Relaxed structures from a DFT study of an adatom of Y on free-standing monolayer 2H-MoS2

They can include metastable forms and reference structures, such as a clean host or a free molecule. Learned potentials proposed many of the starting structures, and made any amorphous part.

A slab (Mo36S72Y, charge +1, net moment 2 μB), relaxed in r2SCAN+rVV10:
109
Lattice="19.0338 0 0 -9.5169 16.4837 0 0 0 19" pbc="T T F"
S 0.003 1.836 7.032
S 3.175 1.829 7.031
S 6.346 1.832 7.025
S 9.517 1.832 7.025
S 12.688 1.829 7.032
S 15.859 1.836 7.033
S -1.586 4.576 7.029
S 1.588 4.579 7.026
S 4.761 4.578 7.025
S 7.931 4.578 7.025
S 11.102 4.578 7.026
S 14.274 4.579 7.026
S -3.172 7.326 7.025
S 0.001 7.326 7.024
S 3.174 7.325 7.025
S 6.348 7.326 7.031
S 9.515 7.326 7.031
S 12.689 7.325 7.026
S -4.76 10.075 7.029
S -1.586 10.074 7.025
S 1.589 10.075 7.029
S 4.757 10.069 7.032
S 7.931 10.067 7.032
S 11.106 10.069 7.032
S -6.339 12.82 7.032
S -3.171 12.822 7.026
S 0 12.822 7.026
S 3.168 12.821 7.032
S -7.925 15.571 7.031
S -4.759 15.57 7.031
S -1.585 15.57 7.026
S 1.588 15.571 7.031
S 4.754 15.571 7.032
S 6.343 12.82 7.059
S 9.52 12.819 7.059
S 7.931 15.57 7.059
Mo 0.019 0.011 8.596
Mo 3.176 0.002 8.594
Mo 6.347 0.002 8.583
Mo 9.516 0.002 8.584
Mo 12.687 0.002 8.595
Mo 15.843 0.011 8.597
Mo -1.585 2.747 8.59
Mo 4.762 2.747 8.583
Mo 7.931 2.747 8.582
Mo 11.101 2.747 8.584
Mo 1.591 2.752 8.586
Mo 14.271 2.752 8.587
Mo -3.173 5.495 8.583
Mo 0.002 5.495 8.582
Mo 3.174 5.494 8.582
Mo 6.346 5.492 8.583
Mo 9.516 5.492 8.584
Mo 12.688 5.494 8.582
Mo -4.757 8.24 8.583
Mo -1.585 8.242 8.581
Mo 1.587 8.24 8.582
Mo 4.757 8.236 8.586
Mo 7.931 8.238 8.595
Mo 11.105 8.236 8.587
Mo -6.344 10.989 8.59
Mo -3.17 10.989 8.582
Mo -0.001 10.989 8.582
Mo 3.173 10.989 8.589
Mo 6.345 10.968 8.596
Mo 9.518 10.968 8.596
Mo -7.911 13.746 8.596
Mo -4.752 13.738 8.586
Mo -1.585 13.738 8.582
Mo 1.581 13.738 8.586
Mo 4.74 13.747 8.597
Mo 7.932 13.736 8.603
S 0.011 1.848 10.148
S 3.179 1.838 10.143
S 6.348 1.833 10.14
S 9.514 1.833 10.14
S 12.683 1.839 10.144
S 15.852 1.848 10.148
S -1.585 4.583 10.14
S 1.589 4.584 10.14
S 4.76 4.578 10.139
S 7.931 4.576 10.14
S 11.102 4.578 10.139
S 14.274 4.584 10.14
S -3.17 7.327 10.138
S 0 7.327 10.138
S 3.169 7.321 10.139
S 6.342 7.317 10.143
S 9.521 7.317 10.144
S 12.693 7.321 10.14
S -4.754 10.071 10.14
S -1.585 10.072 10.138
S 1.583 10.071 10.139
S 4.75 10.056 10.148
S 11.113 10.057 10.148
S -6.325 12.821 10.148
S -3.166 12.82 10.14
S -0.005 12.82 10.14
S 3.154 12.821 10.148
S -4.749 15.57 10.144
S -1.586 15.569 10.139
S 1.577 15.57 10.144
S 7.931 10.065 10.158
S 6.322 12.807 10.175
S 9.54 12.807 10.176
S -7.923 15.572 10.158
S 4.751 15.572 10.159
S 7.931 15.594 10.175
Y 7.931 13.736 11.976

A slab (Mo36S72Y, charge +1), relaxed in r2SCAN+rVV10:
109
Lattice="19.0338 0 0 -9.5169 16.4837 0 0 0 19" pbc="T T F"
S 6.353 1.826 7.141
S 9.529 1.829 7.148
S 4.766 4.582 7.131
S 7.943 4.58 7.133
S 3.172 7.335 7.138
S 6.353 7.332 7.131
S 9.527 7.33 7.145
S 1.581 10.071 7.15
S 4.761 10.082 7.144
S 3.183 1.82 7.171
S 12.713 1.836 7.199
S 1.582 4.593 7.169
S 11.117 4.578 7.16
S 14.285 4.567 7.21
S -3.171 7.302 7.189
S -0.011 7.304 7.176
S 12.698 7.323 7.169
S -4.762 10.071 7.172
S -1.594 10.063 7.166
S 7.938 10.081 7.156
S 11.107 10.079 7.168
S -6.366 12.834 7.189
S -3.186 12.821 7.167
S -0.003 12.82 7.155
S 3.18 12.828 7.167
S 6.358 12.834 7.193
S 9.515 12.83 7.205
S -4.784 15.57 7.178
S -1.591 15.565 7.153
S 1.596 15.571 7.168
S 4.782 15.581 7.227
S 0.013 1.841 7.264
S 15.881 1.818 7.309
S -1.592 4.51 7.265
S -7.998 15.6 7.268
S 7.928 15.584 7.303
Mo 6.344 0.001 8.711
Mo 9.511 0 8.71
Mo 7.937 2.749 8.694
Mo 11.094 2.749 8.722
Mo 1.654 2.787 8.738
Mo 4.783 2.757 8.701
Mo 3.193 5.511 8.699
Mo 6.354 5.499 8.685
Mo 9.518 5.497 8.7
Mo 12.682 5.501 8.737
Mo -4.757 8.242 8.733
Mo -1.586 8.237 8.733
Mo 1.588 8.241 8.708
Mo 4.764 8.245 8.691
Mo 7.934 8.239 8.698
Mo 11.104 8.241 8.715
Mo -6.344 10.99 8.733
Mo -3.175 10.988 8.723
Mo -0.002 10.987 8.711
Mo 3.17 10.983 8.707
Mo 6.342 10.976 8.718
Mo 9.519 10.976 8.733
Mo -4.764 13.739 8.735
Mo -1.59 13.736 8.712
Mo 1.58 13.732 8.718
Mo 3.178 0.013 8.759
Mo 18.988 0.069 8.844
Mo 14.246 2.772 8.794
Mo 0.013 5.495 8.758
Mo 15.85 5.496 8.772
Mo 4.749 13.725 8.753
Mo 7.936 13.691 8.785
Mo 11.095 13.724 8.771
Mo 3.16 16.479 8.755
Mo -1.543 2.688 8.85
Mo 6.308 16.455 8.856
S 7.93 4.582 10.248
S 6.347 7.323 10.246
S 6.364 1.84 10.257
S 9.5 1.832 10.264
S 12.631 1.833 10.309
S 3.245 1.857 10.29
S -1.577 4.592 10.336
S 1.644 4.63 10.289
S 4.785 4.594 10.251
S 11.08 4.586 10.276
S 14.242 4.622 10.327
S -3.172 7.346 10.305
S 0.013 7.342 10.288
S 3.19 7.338 10.255
S 9.511 7.322 10.26
S 12.679 7.337 10.284
S 7.925 10.048 10.272
S -4.755 10.075 10.286
S -1.583 10.078 10.277
S 1.586 10.07 10.264
S 4.752 10.057 10.261
S 11.107 10.057 10.282
S -6.33 12.811 10.305
S -3.167 12.821 10.278
S -0.007 12.816 10.269
S 3.149 12.796 10.281
S 6.318 12.764 10.305
S 9.535 12.766 10.322
S 4.684 15.522 10.342
S -7.926 15.574 10.333
S -4.741 15.571 10.29
S -1.589 15.568 10.266
S 1.554 15.557 10.283
S 15.704 1.834 10.465
S 0.237 1.981 10.489
S 7.845 15.412 10.471
Y 17.582 0.97 11.869

A slab (Mo36S72Y, charge +2, net moment 1 μB), relaxed in HSE06:
109
Lattice="18.902 0 0 -9.451 16.3696 0 0 0 19" pbc="T T F"
S 0.004 1.821 7.042
S 3.148 1.824 7.021
S 6.302 1.824 7.009
S 9.455 1.824 7.022
S 12.601 1.821 7.046
S -1.573 4.538 7.035
S 1.578 4.543 7.022
S 4.727 4.549 7.009
S 7.877 4.549 7.01
S 11.026 4.543 7.024
S 14.175 4.538 7.037
S -3.15 7.266 7.017
S 0.003 7.271 7.012
S 3.155 7.274 7.011
S 6.302 7.276 7.012
S 9.449 7.274 7.013
S 12.6 7.271 7.014
S -4.728 10.002 7.008
S -1.572 10.002 7.007
S 1.582 10.003 7.014
S 4.732 10.005 7.026
S 7.872 10.005 7.027
S 11.021 10.004 7.015
S -6.309 12.736 7.016
S -3.15 12.734 7.006
S 0.01 12.737 7.015
S 3.164 12.733 7.04
S 9.439 12.733 7.04
S -7.882 15.469 7.035
S -4.727 15.465 7.01
S -1.573 15.465 7.01
S 1.583 15.47 7.036
S 15.752 1.806 7.084
S 6.302 12.734 7.056
S 4.73 15.462 7.087
S 7.871 15.463 7.087
Mo 0.018 0.019 8.605
Mo 3.16 0.004 8.57
Mo 6.301 0.003 8.557
Mo 9.443 0.004 8.571
Mo 12.583 0.017 8.608
Mo -1.552 2.731 8.604
Mo 1.584 2.734 8.584
Mo 4.73 2.732 8.562
Mo 7.873 2.732 8.562
Mo 11.019 2.734 8.586
Mo 14.158 2.734 8.607
Mo -3.15 5.455 8.579
Mo 0.007 5.461 8.571
Mo 3.156 5.458 8.563
Mo 6.301 5.457 8.559
Mo 9.447 5.458 8.564
Mo 12.596 5.46 8.574
Mo -4.726 8.184 8.56
Mo -1.573 8.184 8.559
Mo 1.578 8.183 8.56
Mo 4.727 8.18 8.565
Mo 7.876 8.18 8.566
Mo 11.025 8.183 8.562
Mo -6.301 10.912 8.56
Mo -3.15 10.913 8.553
Mo 0.002 10.912 8.559
Mo 3.15 10.905 8.575
Mo 6.302 10.903 8.59
Mo 9.453 10.905 8.577
Mo -7.876 13.642 8.579
Mo -4.724 13.644 8.557
Mo -1.575 13.644 8.557
Mo 1.577 13.642 8.578
Mo 4.724 13.62 8.615
Mo 7.88 13.621 8.615
Mo 6.3 16.367 8.639
S 3.17 1.823 10.12
S 6.301 1.821 10.109
S 9.432 1.823 10.121
S 4.731 4.55 10.11
S 7.871 4.55 10.111
S -1.561 4.572 10.13
S 1.589 4.562 10.121
S 11.014 4.562 10.123
S 14.165 4.574 10.133
S -3.149 7.286 10.113
S 0.003 7.284 10.112
S 3.152 7.274 10.111
S 6.301 7.268 10.112
S 9.451 7.274 10.113
S 12.6 7.285 10.113
S -4.722 10.005 10.105
S -1.577 10.005 10.104
S 1.567 9.995 10.113
S 4.72 9.984 10.125
S 7.883 9.984 10.126
S 11.036 9.995 10.114
S -6.29 12.728 10.112
S -3.149 12.731 10.103
S -0.009 12.728 10.111
S 3.127 12.704 10.136
S 9.475 12.706 10.138
S -7.842 15.461 10.129
S -4.714 15.459 10.11
S -1.586 15.459 10.11
S 1.541 15.459 10.13
S 0.026 1.836 10.152
S 12.577 1.837 10.154
S 15.756 1.86 10.179
S 6.302 12.699 10.156
S 4.673 15.437 10.167
S 7.928 15.441 10.171
Y 15.755 0.025 11.994

A slab (Mo36S72Y, charge +2, net moment 1 μB), relaxed in HSE06:
109
Lattice="18.902 0 0 -9.451 16.3696 0 0 0 19" pbc="T T F"
S 6.302 1.814 7.137
S 9.461 1.817 7.142
S 4.727 4.543 7.127
S 7.883 4.543 7.119
S 11.037 4.541 7.145
S 3.147 7.276 7.121
S 6.304 7.273 7.11
S 9.458 7.271 7.12
S 12.607 7.267 7.142
S -4.73 10.004 7.144
S -1.581 9.999 7.14
S 1.572 10.005 7.128
S 4.724 10.006 7.121
S 7.88 10.005 7.128
S 11.03 10.005 7.138
S -3.163 12.739 7.148
S 0.001 12.739 7.139
S -1.578 15.463 7.143
S 3.15 1.809 7.178
S 12.623 1.823 7.196
S -1.578 4.504 7.236
S 1.571 4.544 7.167
S 14.183 4.526 7.196
S -3.151 7.255 7.164
S -0.007 7.258 7.154
S -6.321 12.749 7.173
S 3.162 12.746 7.154
S 6.302 12.737 7.168
S 9.458 12.737 7.18
S -4.751 15.469 7.172
S 1.592 15.471 7.163
S 4.761 15.484 7.234
S -0.012 1.812 7.294
S 15.772 1.807 7.307
S -7.928 15.491 7.26
S 7.875 15.473 7.294
Mo 6.302 0.003 8.698
Mo 9.448 0.002 8.696
Mo 12.593 0.001 8.746
Mo 4.744 2.736 8.695
Mo 7.879 2.731 8.679
Mo 11.016 2.732 8.709
Mo 1.628 2.76 8.745
Mo 0.007 5.465 8.736
Mo 3.165 5.471 8.685
Mo 6.308 5.459 8.665
Mo 9.45 5.457 8.675
Mo 12.593 5.464 8.71
Mo 15.746 5.462 8.747
Mo -1.575 8.187 8.699
Mo 1.579 8.188 8.68
Mo 4.729 8.183 8.663
Mo 7.877 8.178 8.665
Mo 11.025 8.18 8.68
Mo 14.173 8.186 8.697
Mo -3.153 10.914 8.69
Mo -0.001 10.914 8.682
Mo 3.15 10.908 8.68
Mo 6.296 10.893 8.685
Mo 9.453 10.893 8.697
Mo 12.599 10.911 8.699
Mo -4.73 13.644 8.712
Mo -1.577 13.643 8.69
Mo 1.573 13.64 8.698
Mo 4.722 13.63 8.736
Mo 7.874 13.58 8.747
Mo 3.157 0.011 8.753
Mo 14.145 2.746 8.785
Mo 11.02 13.63 8.754
Mo 18.876 0.014 8.854
Mo -1.565 2.746 8.853
Mo 6.289 16.351 8.851
S 6.32 1.828 10.239
S 9.431 1.822 10.243
S 4.75 4.567 10.229
S 7.874 4.554 10.221
S 11.002 4.561 10.246
S 3.166 7.292 10.223
S 6.303 7.273 10.212
S 9.444 7.273 10.221
S 12.588 7.291 10.244
S -4.724 10.005 10.243
S -1.573 10.012 10.237
S 1.576 10.003 10.227
S 4.719 9.982 10.224
S 7.87 9.972 10.23
S 11.028 9.982 10.24
S -3.144 12.728 10.244
S -0.006 12.726 10.237
S -1.576 15.458 10.242
S 3.218 1.843 10.281
S 12.538 1.824 10.293
S -1.571 4.624 10.323
S 1.626 4.605 10.27
S 14.14 4.599 10.294
S -3.156 7.307 10.262
S 0.014 7.307 10.251
S -6.285 12.711 10.269
S 3.13 12.705 10.251
S 6.275 12.659 10.27
S 9.465 12.662 10.282
S -7.844 15.441 10.331
S 1.545 15.449 10.261
S 4.66 15.417 10.322
S -4.7 15.457 10.269
S 15.66 1.87 10.393
S 0.145 1.964 10.417
S 7.821 15.265 10.413
Y 17.44 0.846 11.89

A slab (Mo36S72Y, charge +1, net moment 2 μB), relaxed in HSE06:
109
Lattice="18.902 0 0 -9.451 16.3696 0 0 0 19" pbc="T T F"
S 7.876 4.544 7.141
S 6.298 7.277 7.141
S 9.454 7.277 7.141
S 3.143 1.811 7.204
S 6.298 1.813 7.159
S 9.454 1.813 7.159
S 12.609 1.811 7.203
S 1.565 4.544 7.204
S 4.72 4.544 7.156
S 11.031 4.544 7.156
S 14.187 4.544 7.204
S -3.145 7.255 7.19
S -0.005 7.255 7.19
S 3.144 7.275 7.159
S 12.608 7.276 7.159
S -4.724 10.004 7.167
S -1.575 9.997 7.172
S 1.574 10.004 7.167
S 4.722 10.009 7.159
S 7.876 10.009 7.156
S 11.03 10.009 7.159
S -6.315 12.747 7.191
S -3.156 12.735 7.172
S 0.006 12.735 7.172
S 3.165 12.746 7.19
S 6.298 12.742 7.204
S 9.454 12.742 7.204
S -4.745 15.465 7.191
S -1.575 15.459 7.167
S 1.595 15.465 7.19
S -0.016 1.809 7.33
S 15.768 1.809 7.329
S -1.575 4.49 7.277
S -7.925 15.488 7.277
S 4.775 15.488 7.277
S 7.876 15.478 7.328
Mo 6.304 0 8.718
Mo 9.448 0 8.718
Mo 4.741 2.733 8.719
Mo 7.876 2.73 8.698
Mo 11.01 2.733 8.719
Mo 3.163 5.467 8.719
Mo 6.305 5.459 8.691
Mo 9.447 5.459 8.691
Mo 12.589 5.467 8.719
Mo -4.727 8.187 8.718
Mo -1.575 8.185 8.732
Mo 1.577 8.187 8.718
Mo 4.727 8.184 8.698
Mo 7.876 8.18 8.691
Mo 11.025 8.184 8.698
Mo -6.299 10.91 8.718
Mo -3.15 10.913 8.717
Mo 0 10.913 8.717
Mo 3.149 10.91 8.718
Mo 6.298 10.897 8.719
Mo 9.454 10.897 8.719
Mo -4.725 13.641 8.732
Mo -1.575 13.641 8.717
Mo 1.575 13.641 8.732
Mo 3.162 0.003 8.771
Mo 12.59 0.003 8.771
Mo 1.624 2.756 8.776
Mo 14.127 2.756 8.776
Mo 0.009 5.465 8.771
Mo 15.743 5.465 8.771
Mo 4.723 13.629 8.771
Mo 7.876 13.585 8.776
Mo 11.029 13.63 8.771
Mo 15.762 0.005 8.884
Mo 18.892 0.004 8.884
Mo 17.327 2.718 8.885
S 7.876 4.553 10.24
S 6.306 7.272 10.24
S 9.446 7.272 10.24
S 3.217 1.834 10.304
S 6.319 1.825 10.259
S 9.432 1.825 10.259
S 12.534 1.834 10.304
S -1.575 4.607 10.349
S 1.622 4.597 10.304
S 4.75 4.561 10.256
S 11.002 4.561 10.256
S 14.13 4.597 10.304
S -3.159 7.304 10.288
S 0.009 7.304 10.288
S 3.165 7.288 10.259
S 12.587 7.288 10.259
S -4.725 10.004 10.265
S -1.575 10.011 10.269
S 1.575 10.004 10.265
S 4.722 9.984 10.259
S 7.876 9.975 10.257
S 11.03 9.984 10.259
S -6.28 12.71 10.288
S -3.144 12.728 10.269
S -0.006 12.728 10.269
S 3.13 12.71 10.288
S 6.28 12.666 10.304
S 9.471 12.666 10.304
S -7.824 15.43 10.349
S 4.674 15.43 10.348
S -4.696 15.454 10.288
S -1.575 15.459 10.265
S 1.546 15.454 10.288
S 0.172 1.919 10.479
S 15.578 1.92 10.479
S 7.876 15.258 10.477
Y 17.325 0.907 11.859

A slab (Mo36S72Y, charge +1, net moment 2 μB), relaxed in HSE06:
109
Lattice="18.902 0 0 -9.451 16.3696 0 0 0 19" pbc="T T F"
S 0.002 1.823 7.041
S 3.152 1.816 7.04
S 6.301 1.819 7.034
S 9.451 1.819 7.035
S 12.6 1.816 7.041
S 15.75 1.822 7.043
S -1.575 4.544 7.038
S 1.577 4.547 7.034
S 4.728 4.546 7.035
S 7.876 4.546 7.034
S 11.024 4.546 7.035
S 14.175 4.547 7.035
S -3.151 7.275 7.034
S 0 7.275 7.033
S 3.151 7.274 7.034
S 6.304 7.275 7.04
S 9.448 7.275 7.041
S 12.601 7.274 7.035
S -4.728 10.005 7.038
S -1.575 10.004 7.034
S 1.578 10.005 7.038
S 4.723 10 7.042
S 7.876 9.997 7.04
S 11.028 10 7.043
S -6.296 12.731 7.042
S -3.149 12.733 7.035
S -0.001 12.733 7.035
S 3.146 12.732 7.043
S -7.87 15.463 7.039
S -4.727 15.463 7.041
S -1.575 15.463 7.035
S 1.577 15.463 7.041
S 4.72 15.463 7.041
S 6.301 12.732 7.07
S 9.451 12.732 7.07
S 7.875 15.46 7.069
Mo 0.02 0.007 8.595
Mo 3.152 0.001 8.596
Mo 6.302 0.003 8.585
Mo 9.45 0.002 8.585
Mo 12.6 0.001 8.597
Mo 15.732 0.006 8.597
Mo -1.575 2.728 8.59
Mo 1.58 2.733 8.586
Mo 4.728 2.728 8.584
Mo 7.876 2.728 8.583
Mo 11.023 2.728 8.585
Mo 14.172 2.733 8.587
Mo -3.151 5.457 8.583
Mo 0.001 5.457 8.583
Mo 3.152 5.456 8.582
Mo 6.302 5.454 8.585
Mo 9.45 5.454 8.585
Mo 12.6 5.456 8.583
Mo -4.725 8.184 8.584
Mo -1.575 8.185 8.582
Mo 1.575 8.184 8.583
Mo 4.724 8.179 8.587
Mo 7.876 8.183 8.596
Mo 11.028 8.179 8.587
Mo -6.3 10.913 8.591
Mo -3.149 10.913 8.584
Mo -0.001 10.913 8.583
Mo 3.15 10.913 8.59
Mo 6.304 10.892 8.597
Mo 9.447 10.893 8.597
Mo -4.719 13.643 8.587
Mo -1.575 13.643 8.583
Mo 1.569 13.643 8.588
Mo 7.876 13.641 8.613
Mo -7.86 13.655 8.596
Mo 4.71 13.655 8.598
S 0.011 1.834 10.138
S 3.156 1.826 10.136
S 6.303 1.82 10.133
S 9.448 1.82 10.133
S 12.596 1.826 10.137
S 15.742 1.834 10.139
S 4.727 4.547 10.131
S 7.876 4.544 10.133
S 11.025 4.547 10.132
S -1.575 4.551 10.132
S 1.577 4.552 10.132
S 14.174 4.553 10.133
S -3.149 7.276 10.131
S -0.001 7.276 10.131
S 3.147 7.271 10.132
S 6.297 7.267 10.137
S 9.454 7.267 10.137
S 12.605 7.271 10.133
S -4.722 10.001 10.133
S -1.575 10.002 10.131
S 1.571 10.001 10.132
S 4.718 9.987 10.139
S 11.033 9.987 10.139
S -6.283 12.734 10.139
S -3.145 12.731 10.133
S -0.006 12.731 10.133
S 3.132 12.733 10.139
S -4.717 15.462 10.136
S -1.575 15.461 10.132
S 1.566 15.461 10.138
S 7.875 9.997 10.153
S 6.278 12.718 10.172
S 9.473 12.719 10.173
S -7.87 15.464 10.153
S 4.72 15.463 10.154
S 7.877 15.487 10.172
Y 7.874 13.643 11.967

A slab (Mo36S72Y, charge +1), relaxed in HSE06:
109
Lattice="18.902 0 0 -9.451 16.3696 0 0 0 19" pbc="T T F"
S 6.308 7.263 7.149
S 4.714 9.996 7.145
S 6.299 1.813 7.204
S 9.466 1.816 7.2
S 1.565 4.536 7.238
S 4.73 4.534 7.18
S 7.891 4.534 7.174
S 11.051 4.533 7.204
S -3.149 7.253 7.22
S -0.014 7.257 7.205
S 3.142 7.275 7.158
S 9.468 7.259 7.166
S 12.617 7.255 7.198
S -4.731 10.004 7.193
S -1.59 10.001 7.187
S 1.558 10.003 7.163
S 7.881 9.991 7.154
S 11.038 9.994 7.176
S -3.173 12.746 7.2
S -0.015 12.741 7.182
S 3.14 12.738 7.174
S 6.283 12.712 7.172
S 9.462 12.724 7.193
S -6.319 12.753 7.209
S -4.764 15.484 7.237
S -1.59 15.468 7.201
S 1.579 15.472 7.204
S 4.739 15.476 7.238
S 3.135 1.821 7.263
S 12.644 1.827 7.253
S -1.568 4.495 7.314
S 14.2 4.513 7.264
S 7.844 15.423 7.256
S -7.922 15.512 7.287
S -0.01 1.827 7.39
S 15.812 1.826 7.372
Mo 7.884 2.728 8.738
Mo 3.173 5.482 8.729
Mo 6.312 5.457 8.712
Mo 9.458 5.451 8.727
Mo -4.728 8.189 8.75
Mo 1.576 8.193 8.72
Mo 4.728 8.183 8.694
Mo 7.88 8.173 8.7
Mo 11.03 8.175 8.725
Mo -3.159 10.918 8.739
Mo -0.007 10.916 8.723
Mo 3.143 10.905 8.705
Mo 6.288 10.883 8.703
Mo 9.451 10.887 8.719
Mo 12.595 10.915 8.739
Mo -1.585 13.645 8.741
Mo 1.566 13.637 8.732
Mo 4.711 13.618 8.742
Mo 7.853 13.559 8.747
Mo -0.006 16.368 8.749
Mo 3.147 0.026 8.822
Mo 6.295 0.002 8.763
Mo 4.745 2.741 8.762
Mo 11.028 2.724 8.766
Mo -3.152 5.468 8.81
Mo 0.011 5.481 8.802
Mo 12.604 5.454 8.771
Mo -1.577 8.193 8.751
Mo -4.741 13.649 8.764
Mo 11.006 13.635 8.769
Mo 6.294 16.305 8.837
Mo 9.329 16.338 8.814
Mo 3.142 16.361 8.779
Mo 14.169 2.733 8.853
Mo 1.628 2.779 8.85
Mo -1.526 2.755 8.957
S 6.304 7.279 10.248
S 4.716 9.984 10.249
S 6.324 1.828 10.301
S 9.44 1.816 10.298
S 12.555 1.803 10.343
S 4.755 4.579 10.282
S 7.879 4.555 10.273
S 11.009 4.553 10.302
S 1.649 4.654 10.333
S -3.155 7.318 10.318
S 0.016 7.326 10.306
S 3.17 7.305 10.261
S 9.445 7.274 10.264
S 12.591 7.289 10.295
S -4.733 10.013 10.29
S -1.576 10.021 10.284
S 1.576 10.01 10.263
S 7.866 9.975 10.254
S 11.021 9.986 10.274
S -6.311 12.723 10.305
S -3.154 12.731 10.294
S -0.007 12.726 10.279
S 3.131 12.702 10.273
S 6.264 12.654 10.28
S 9.45 12.665 10.291
S 1.551 15.439 10.301
S 4.675 15.401 10.331
S -7.927 15.461 10.339
S -4.715 15.455 10.331
S -1.577 15.455 10.299
S 3.226 1.845 10.356
S -1.573 4.648 10.395
S 14.154 4.585 10.358
S 7.814 15.256 10.377
S 15.688 1.81 10.463
S 0.218 2.244 10.718
Y 17.583 0.824 11.855

A slab (Mo36S72Y, charge +1), relaxed in HSE06:
109
Lattice="18.902 0 0 -9.451 16.3696 0 0 0 19" pbc="T T F"
S 4.725 4.546 7.149
S 7.88 4.545 7.14
S 6.301 7.279 7.139
S 9.455 7.277 7.146
S 3.149 1.808 7.197
S 6.302 1.811 7.154
S 9.457 1.813 7.156
S 12.617 1.817 7.206
S 1.566 4.549 7.197
S 11.033 4.544 7.161
S 14.185 4.542 7.212
S -3.149 7.252 7.194
S -0.01 7.252 7.187
S 3.145 7.279 7.153
S 12.607 7.274 7.168
S -4.728 10.001 7.173
S -1.58 9.993 7.173
S 1.571 10.001 7.162
S 4.725 10.011 7.156
S 7.877 10.011 7.161
S 11.028 10.008 7.168
S -6.319 12.744 7.195
S -3.162 12.732 7.173
S 0.001 12.732 7.167
S 3.161 12.743 7.184
S 6.308 12.746 7.206
S 9.452 12.741 7.213
S -4.75 15.462 7.188
S -1.579 15.456 7.162
S 1.59 15.463 7.184
S 0.002 1.818 7.306
S 15.772 1.807 7.333
S -1.581 4.482 7.281
S -7.934 15.487 7.281
S 4.763 15.481 7.262
S 7.876 15.482 7.334
Mo 6.301 -0.001 8.714
Mo 9.445 -0.001 8.713
Mo 4.746 2.735 8.711
Mo 7.878 2.728 8.694
Mo 11.012 2.73 8.72
Mo 3.166 5.47 8.711
Mo 6.306 5.459 8.687
Mo 9.447 5.457 8.694
Mo 12.588 5.464 8.728
Mo -4.727 8.185 8.726
Mo -1.576 8.182 8.733
Mo 1.575 8.185 8.714
Mo 4.727 8.185 8.694
Mo 7.875 8.18 8.694
Mo 11.024 8.183 8.706
Mo -6.3 10.91 8.726
Mo -3.153 10.911 8.719
Mo -0.002 10.911 8.713
Mo 3.147 10.908 8.713
Mo 6.295 10.899 8.72
Mo 9.452 10.897 8.728
Mo -4.728 13.641 8.733
Mo -1.578 13.639 8.713
Mo 1.57 13.638 8.724
Mo 3.161 0.005 8.768
Mo 1.632 2.76 8.77
Mo 14.133 2.755 8.785
Mo 0.01 5.462 8.767
Mo 15.735 5.462 8.774
Mo 4.718 13.631 8.766
Mo 7.878 13.589 8.787
Mo 11.023 13.623 8.774
Mo 3.138 16.367 8.766
Mo -0.02 0.041 8.872
Mo -1.548 2.689 8.872
Mo 6.277 16.355 8.886
S 7.874 4.55 10.238
S 6.303 7.271 10.238
S 9.443 7.27 10.245
S 3.226 1.835 10.296
S 6.321 1.824 10.253
S 9.432 1.821 10.256
S 12.536 1.827 10.305
S -1.573 4.584 10.34
S 1.627 4.603 10.296
S 4.751 4.561 10.251
S 10.999 4.556 10.261
S 14.13 4.594 10.312
S -3.157 7.3 10.294
S 0.01 7.299 10.286
S 3.165 7.289 10.253
S 12.586 7.287 10.267
S -4.724 10.004 10.272
S -1.575 10.009 10.268
S 1.573 10.001 10.26
S 4.718 9.985 10.256
S 7.87 9.974 10.261
S 11.029 9.983 10.267
S -6.282 12.713 10.294
S -3.145 12.728 10.268
S -0.009 12.726 10.264
S 3.125 12.706 10.281
S 6.275 12.67 10.305
S 9.47 12.667 10.313
S -7.842 15.442 10.34
S 4.651 15.416 10.349
S -4.7 15.456 10.287
S -1.578 15.458 10.26
S 1.541 15.45 10.281
S 0.226 1.949 10.492
S 15.571 1.852 10.481
S 7.815 15.286 10.479
Y 17.417 0.961 11.861
